Relaxed structures: Pa-3 PtP2(100) on I-42d ZnSiAs2(100)

2 cells of PtP2(100) on 1 of ZnSiAs2(100), with [010] along [010]; the film is strained by −2.1% and −4.6% in the plane and +1.5% along its normal. The learned potential PET-MAD placed the film on the substrate, for up to three pairs of terminations. DFT then relaxed up to 6 Å on each side of the interface, with the rest of the substrate held and the rest of the film rigid, and the same atoms of each slab alone.

The interface (32 As, 64 P, 32 Pt, 16 Si and 16 Zn atoms), relaxed in r2SCAN+rVV10:
160
Lattice="5.5918 0 0 0 10.9018 0 0 0 60.48" pbc="T T F"
As 1.087 0.588 7.733
As 4.821 9.709 7.886
Si 2.855 10.704 9.21
Zn 0.359 2.205 9.391
Si 0.398 8.126 9.364
Zn 2.111 6.354 9.523
As 4.02 1.402 10.547
As 4.31 6.88 10.533
As 1.393 4.137 10.559
As 1.541 9.562 10.804
Zn 5.534 0.068 11.997
Si 2.773 2.779 11.984
Si 5.543 5.436 11.958
Zn 2.883 8.112 12.092
As 4.194 4.088 13.331
As 1.468 1.363 13.401
As 1.327 6.814 13.401
As 4.194 9.539 13.472
Si 2.796 0 14.799
Zn 0 2.725 14.799
Zn 2.796 5.451 14.799
Si 0 8.176 14.799
As 1.398 9.539 16.127
As 4.123 1.363 16.197
As 4.264 6.814 16.197
As 1.398 4.088 16.268
Zn 0 0 17.595
Si 2.796 2.725 17.595
Si 0 5.451 17.595
Zn 2.796 8.176 17.595
As 4.194 4.088 18.922
As 1.468 1.363 18.993
As 1.327 6.814 18.993
As 4.194 9.539 19.064
Si 2.796 0 20.391
Zn 0 2.725 20.391
Zn 2.796 5.451 20.391
Si 0 8.176 20.391
As 1.398 9.539 21.718
As 4.123 1.363 21.789
As 4.264 6.814 21.789
As 1.398 4.088 21.859
Zn 0 0 23.187
Si 2.796 2.725 23.187
Si 0 5.451 23.187
Zn 2.796 8.176 23.187
As 4.141 4.139 24.494
As 1.504 1.292 24.562
As 1.355 6.825 24.604
As 4.225 9.494 24.64
Zn 5.463 2.622 25.785
Si 0.054 8.212 26.011
Si 2.844 10.825 25.972
Zn 2.861 5.541 26.071
As 1.241 4.03 27.116
As 4.037 1.378 27.328
As 1.361 9.648 27.402
As 4.348 6.961 27.51
Si 2.193 2.362 28.509
Si 0.051 5.298 28.74
Zn 0.303 0.632 28.804
Zn 2.638 8.245 28.961
As 3.732 3.912 29.569
As 2.209 5.924 29.69
P 5.173 0.909 31.11
P 1.248 9.072 31.07
P 1.037 3.626 31.202
P 5.128 6.347 31.204
Pt 1.722 0.302 31.934
Pt 4.452 3.061 31.876
Pt 4.577 8.472 31.911
Pt 1.675 5.748 32.033
P 3.955 10.633 32.441
P 2.256 2.469 32.519
P 2.352 7.926 32.521
P 3.886 5.202 32.565
P 5.101 2.471 34.077
P 5.13 7.9 34.109
P 1.109 10.645 34.096
P 1.068 5.192 34.18
Pt 4.518 0.329 34.746
Pt 1.688 3.046 34.79
Pt 4.488 5.768 34.803
Pt 1.72 8.509 34.766
P 2.334 0.906 35.424
P 3.871 3.62 35.433
P 3.902 9.088 35.419
P 2.31 6.363 35.465
P 5.113 0.905 37.012
P 1.087 3.634 37.012
P 5.113 6.356 37.012
P 1.087 9.085 37.012
Pt 1.704 0.329 37.672
Pt 4.498 3.054 37.673
Pt 1.704 5.78 37.672
Pt 4.498 8.505 37.673
P 2.315 2.477 38.332
P 3.885 5.201 38.333
P 2.315 7.928 38.332
P 3.885 10.652 38.333
P 5.111 2.477 39.912
P 1.088 5.201 39.91
P 5.111 7.928 39.912
P 1.088 10.652 39.91
Pt 4.497 0.329 40.572
Pt 1.702 3.054 40.57
Pt 4.497 5.78 40.572
Pt 1.702 8.505 40.57
P 2.316 0.906 41.231
P 3.883 3.632 41.233
P 2.316 6.357 41.231
P 3.883 9.083 41.233
P 5.113 0.905 42.81
P 1.087 3.634 42.809
P 5.113 6.356 42.81
P 1.087 9.085 42.809
Pt 1.704 0.329 43.47
Pt 4.498 3.054 43.471
Pt 1.704 5.78 43.47
Pt 4.498 8.505 43.471
P 2.315 2.477 44.129
P 3.885 5.201 44.131
P 2.315 7.928 44.129
P 3.885 10.652 44.131
P 5.111 2.477 45.709
P 1.088 5.201 45.707
P 5.111 7.928 45.709
P 1.088 10.652 45.707
Pt 4.497 0.329 46.37
Pt 1.702 3.054 46.368
Pt 4.497 5.78 46.37
Pt 1.702 8.505 46.368
P 2.316 0.906 47.029
P 3.883 3.632 47.031
P 2.316 6.357 47.029
P 3.883 9.083 47.031
P 5.121 0.904 48.607
P 1.077 3.629 48.607
P 5.121 6.354 48.607
P 1.077 9.08 48.607
Pt 1.698 0.315 49.251
Pt 4.498 3.04 49.253
Pt 1.698 5.766 49.251
Pt 4.498 8.491 49.253
P 2.316 2.454 49.917
P 3.88 5.181 49.913
P 2.316 7.905 49.917
P 3.88 10.632 49.913
P 5.098 2.463 51.562
P 1.097 5.187 51.556
P 5.098 7.914 51.562
P 1.097 10.638 51.556
Pt 4.458 0.291 52.075
Pt 1.735 3.019 52.078
Pt 4.458 5.742 52.075
Pt 1.735 8.47 52.078
P 2.341 0.923 52.852
P 3.851 3.648 52.854
P 2.341 6.373 52.852
P 3.851 9.099 52.854

The strained slab of Pa-3 PtP2(100) alone (64 P and 32 Pt atoms), relaxed in r2SCAN+rVV10:
96
Lattice="5.5918 0 0 0 10.9018 0 0 0 35.84" pbc="T T F"
P 5.067 0.927 7.041
P 1.054 3.653 7.041
P 5.067 6.378 7.041
P 1.054 9.104 7.041
Pt 1.637 0.288 7.886
Pt 4.484 3.013 7.886
Pt 1.637 5.738 7.886
Pt 4.484 8.464 7.886
P 2.239 2.471 8.392
P 3.883 5.196 8.392
P 2.239 7.921 8.392
P 3.883 10.647 8.392
P 5.064 2.433 10.006
P 1.057 5.159 10.005
P 5.064 7.884 10.006
P 1.057 10.61 10.005
Pt 4.457 0.295 10.668
Pt 1.664 3.021 10.667
Pt 4.457 5.746 10.668
Pt 1.665 8.472 10.667
P 2.283 0.879 11.335
P 3.838 3.604 11.335
P 2.283 6.33 11.335
P 3.839 9.055 11.336
P 5.073 0.87 12.913
P 1.048 3.599 12.912
P 5.073 6.321 12.913
P 1.048 9.05 12.912
Pt 1.664 0.294 13.573
Pt 4.459 3.019 13.574
Pt 1.664 5.745 13.573
Pt 4.459 8.47 13.574
P 2.275 2.442 14.232
P 3.845 5.167 14.234
P 2.275 7.893 14.232
P 3.845 10.617 14.234
P 5.071 2.442 15.812
P 1.048 5.166 15.81
P 5.071 7.893 15.812
P 1.048 10.617 15.81
Pt 4.458 0.294 16.473
Pt 1.662 3.02 16.471
Pt 4.458 5.745 16.473
Pt 1.662 8.471 16.471
P 2.276 0.872 17.132
P 3.843 3.597 17.134
P 2.276 6.322 17.132
P 3.843 9.048 17.134
P 5.073 0.87 18.711
P 1.048 3.599 18.71
P 5.073 6.321 18.711
P 1.048 9.05 18.71
Pt 1.664 0.294 19.37
Pt 4.459 3.019 19.372
Pt 1.664 5.745 19.37
Pt 4.459 8.47 19.372
P 2.275 2.442 20.03
P 3.845 5.167 20.032
P 2.275 7.893 20.03
P 3.845 10.617 20.032
P 5.071 2.442 21.61
P 1.048 5.166 21.608
P 5.071 7.893 21.61
P 1.048 10.617 21.608
Pt 4.458 0.294 22.27
Pt 1.662 3.02 22.269
Pt 4.458 5.745 22.27
Pt 1.662 8.471 22.269
P 2.276 0.872 22.93
P 3.843 3.597 22.932
P 2.276 6.322 22.93
P 3.843 9.048 22.932
P 5.081 0.869 24.508
P 1.037 3.594 24.508
P 5.081 6.32 24.508
P 1.037 9.045 24.508
Pt 1.659 0.28 25.151
Pt 4.458 3.006 25.153
Pt 1.659 5.731 25.151
Pt 4.458 8.457 25.153
P 2.276 2.42 25.817
P 3.84 5.146 25.814
P 2.276 7.871 25.817
P 3.84 10.597 25.814
P 5.058 2.429 27.462
P 1.058 5.153 27.457
P 5.058 7.88 27.462
P 1.058 10.604 27.457
Pt 4.418 0.257 27.975
Pt 1.695 2.985 27.979
Pt 4.418 5.708 27.975
Pt 1.695 8.435 27.979
P 2.301 0.888 28.752
P 3.812 3.614 28.755
P 2.301 6.339 28.752
P 3.812 9.065 28.755
